Relaxed crystal structures

BaBr2 (P-3m1), relaxed in r2SCAN+rVV10:
{"group": "P-3m1", "cell": {"a": 4.923, "c": 5.869}, "sites": [["Ba", "1a", 0, 0, 0], ["Br", "2d", "1/3", "2/3", 0.2592]]}

SrBr2 (P-3m1), relaxed in r2SCAN+rVV10:
{"group": "P-3m1", "cell": {"a": 4.539, "c": 6.151}, "sites": [["Sr", "1a", 0, 0, 0], ["Br", "2d", "1/3", "2/3", 0.2543]]}

ZrO2 (P-3m1), relaxed in r2SCAN+rVV10:
{"group": "P-3m1", "cell": {"a": 3.262, "c": 4.558}, "sites": [["Zr", "1a", 0, 0, 0], ["O", "2d", "1/3", "2/3", 0.2097]]}

HfO2 (P-3m1), relaxed in r2SCAN+rVV10:
{"group": "P-3m1", "cell": {"a": 3.226, "c": 4.556}, "sites": [["Hf", "1a", 0, 0, 0], ["O", "2d", "1/3", "2/3", 0.2108]]}

ZnCl2 (P-3m1), relaxed in r2SCAN+rVV10:
{"group": "P-3m1", "cell": {"a": 3.535, "c": 5.802}, "sites": [["Zn", "1a", 0, 0, 0], ["Cl", "2d", "1/3", "2/3", 0.2349]]}

ZnCl2 (P-3m1), relaxed in r2SCAN:
{"group": "P-3m1", "cell": {"a": 3.556, "c": 6.085}, "sites": [["Zn", "1a", 0, 0, 0], ["Cl", "2d", "1/3", "2/3", 0.2236]]}

GeO2 (P-3m1), relaxed in r2SCAN+rVV10:
{"group": "P-3m1", "cell": {"a": 2.861, "c": 4.556}, "sites": [["Ge", "1a", 0, 0, 0], ["O", "2d", "1/3", "2/3", 0.2099]]}

GeO2 (R-3m), no spin, relaxed in r2SCAN+rVV10:
{"group": "R-3m", "cell": {"a": 2.862, "c": 27.155}, "sites": [["Ge", "6c", 0, 0, 0.0839], ["O", "6c", 0, 0, 0.2143], ["O", "6c", 0, 0, 0.382]]}
